Relaxed structures from a DFT study of these cases:
- bulk polar (Pca21) Hf0.5Zr0.5O2; ordered alloy, stress-free
- bulk bcc Mo; stress-free
- a shorted capacitor of polar (Pca21) Hf0.5Zr0.5O2 (001) between Mo(110) electrodes; 8 cation planes thick, ordered alloy, bcc Mo strained to fit the film, abrupt single-domain model

They can include metastable forms, forms that only their symmetry keeps from distorting, and reference structures, such as a clean host or a free molecule. Many lattices were held, and may come from another functional. Learned potentials proposed many of the starting structures, and made any amorphous part.

A periodic stack of film and electrode (24 Hf, 55 Mo, 95 O and 24 Zr atoms), relaxed in r2SCAN+rVV10 with its third lattice vector free:
198
Lattice="5.2453 0 0 0.0046 15.1053 0 1.4635 2.5195 31.6504" pbc="T T T"
Hf 5.127 4.999 0.037
O 0.803 1.58 0.574
O 3.415 5.988 0.631
O 3.409 11.031 0.653
O 0.782 11.621 0.737
O 3.484 0.97 0.771
O 0.842 6.588 0.812
O 1.439 3.952 1.076
O 4.031 8.586 1.136
O 4.073 3.603 1.189
O 1.391 9.068 1.154
O 4.032 13.616 1.167
O 1.389 14.107 1.171
Hf 0.187 2.563 2.408
Zr 2.773 4.996 2.433
Zr 2.794 10.041 2.434
Hf 0.181 7.682 2.468
Hf 0.186 12.685 2.453
Zr 2.818 15.006 2.485
O 1.942 1.624 3.128
O 4.578 0.928 3.214
O 4.539 5.989 3.167
O 1.917 6.667 3.217
O 4.563 11.016 3.199
O 1.938 11.714 3.195
O 1.189 3.969 3.646
O 3.835 3.618 3.686
O 3.854 8.656 3.702
O 1.221 9.038 3.715
O 3.881 13.659 3.728
O 1.232 14.054 3.732
Hf 5.086 4.959 4.948
Zr 2.474 2.606 4.959
Zr 2.469 7.658 4.996
Hf 5.087 10 4.988
Zr 2.47 12.684 5.015
Hf 5.098 15.02 5.005
O 3.323 0.891 5.666
O 0.704 1.62 5.681
O 3.343 5.946 5.674
O 0.701 6.648 5.71
O 3.337 10.975 5.701
O 0.71 11.678 5.74
O 4.05 3.592 6.221
O 1.406 3.989 6.205
O 4.047 8.63 6.257
O 1.398 9.022 6.254
O 4.048 13.652 6.26
O 1.4 14.053 6.277
Hf 5.432 2.63 7.485
Zr 2.802 4.975 7.49
Hf 5.428 7.655 7.512
Zr 2.795 10.004 7.524
Hf 5.428 12.697 7.542
Zr 2.814 15.046 7.528
O 4.599 0.914 8.183
O 1.957 1.675 8.161
O 4.563 5.97 8.22
O 1.946 6.69 8.199
O 1.941 11.707 8.246
O 4.554 11.002 8.26
O 3.876 3.604 8.754
O 1.225 4.012 8.755
O 3.861 8.638 8.8
O 1.226 9.025 8.792
O 3.876 13.661 8.772
O 1.245 14.064 8.819
Zr 2.45 2.654 10.016
Hf 5.076 4.967 10.03
Hf 5.088 9.977 10.039
Hf 5.097 15.045 10.03
Zr 2.457 7.635 10.058
Zr 2.47 12.689 10.084
O 3.292 0.888 10.614
O 0.686 1.663 10.684
O 3.309 5.921 10.707
O 0.664 6.695 10.719
O 0.7 11.678 10.735
O 3.397 11.01 10.87
O 4.023 3.586 11.294
O 1.38 4.025 11.298
O 4.038 8.634 11.349
O 1.394 9.041 11.346
O 4.03 13.668 11.254
O 1.364 14.053 11.391
Hf 5.442 2.658 12.548
Hf 5.364 12.654 12.541
Zr 2.835 15.13 12.488
Zr 2.821 4.948 12.594
Hf 5.439 7.634 12.589
Zr 2.821 9.943 12.616
O 1.997 1.716 13.14
O 1.87 11.716 13.134
O 4.697 15.965 13.088
O 4.612 5.904 13.204
O 1.992 6.737 13.161
O 4.383 11.152 13.729
O 3.895 13.737 13.715
O 3.904 3.529 13.832
O 1.257 4.018 13.847
O 3.942 8.621 13.886
O 1.281 9.045 13.911
Zr 2.513 12.718 14.856
Hf 5.061 15.027 14.998
Zr 2.408 2.612 15.107
Hf 5.039 4.891 15.116
Zr 2.433 7.513 15.121
Hf 5.129 9.85 15.233
O 5.862 1.655 15.534
O 3.255 15.898 15.487
O 3.207 5.749 15.569
O 5.86 6.648 15.686
O 1.264 11.391 15.781
O 1.341 13.975 16.076
O 4.008 13.597 16.327
O 3.939 3.46 16.401
O 1.227 3.979 16.423
O 3.912 8.5 16.376
O 1.344 8.873 16.56
O 4.166 11.027 16.695
Hf 5.544 12.511 17.276
Zr 2.758 15.036 17.469
Hf 5.376 2.503 17.576
Zr 2.768 4.684 17.701
Hf 5.323 7.559 17.676
Zr 2.835 9.819 17.717
O 2.042 1.809 17.811
O 4.654 15.758 17.904
O 4.116 6.061 18.067
O 1.472 6.217 18.433
O 1.595 11.277 18.454
O 1.317 13.853 18.571
Mo 2.036 2.134 19.974
Mo 4.756 15.805 20.038
Mo 5.937 10.16 20.091
Mo 4.357 3.431 20.166
Mo 1.44 4.799 20.152
Mo 4.021 6.158 20.19
Mo 1.317 7.546 20.167
Mo 3.694 8.872 20.195
Mo 3.04 11.683 20.172
Mo 5.311 13.037 20.248
Mo 2.449 14.426 20.273
Mo 5.858 2.723 22.25
Mo 2.977 4.104 22.291
Mo 5.401 5.49 22.305
Mo 2.543 6.849 22.329
Mo 4.954 8.214 22.337
Mo 2.068 9.612 22.302
Mo 4.473 10.96 22.292
Mo 1.578 12.31 22.292
Mo 3.958 13.724 22.299
Mo 1.067 15.131 22.271
Mo 3.452 16.489 22.257
Mo 2.04 2.063 24.448
Mo 4.886 15.796 24.447
Mo 4.419 3.42 24.468
Mo 1.562 4.772 24.481
Mo 3.97 6.156 24.496
Mo 6.373 7.548 24.493
Mo 3.498 8.912 24.509
Mo 5.873 10.275 24.492
Mo 3.023 11.651 24.479
Mo 5.397 13.028 24.474
Mo 2.507 14.408 24.456
Mo 3.941 13.704 26.621
Mo 6.364 15.095 26.622
Mo 3.483 16.45 26.616
Mo 5.838 2.744 26.664
Mo 2.995 4.119 26.68
Mo 5.385 5.443 26.693
Mo 2.505 6.812 26.655
Mo 4.891 8.199 26.685
Mo 2.068 9.639 26.714
Mo 4.433 10.985 26.698
Mo 1.555 12.339 26.702
Mo 3.583 8.86 28.713
Mo 4.878 15.673 28.667
Mo 2.141 17.198 28.675
Mo 6.394 7.539 28.767
Mo 5.351 13.119 28.754
Mo 4.464 3.313 28.906
Mo 1.416 4.64 28.933
Mo 3.897 6.038 28.863
Mo 5.855 10.168 28.934
Mo 3.011 11.829 28.884
Mo 2.446 14.391 28.875
O 2.813 7.494 30.131
O 5.611 6.224 30.256
O 4.855 11.703 30.255
O 2.18 15.97 30.388
O 4.779 16.832 30.421
O 2.102 10.859 30.47
Hf 6.528 17.505 31.547
Zr 4.048 5.05 31.617
Zr 3.91 10.172 31.565
Hf 6.54 12.521 31.59
Zr 3.892 15.225 31.571
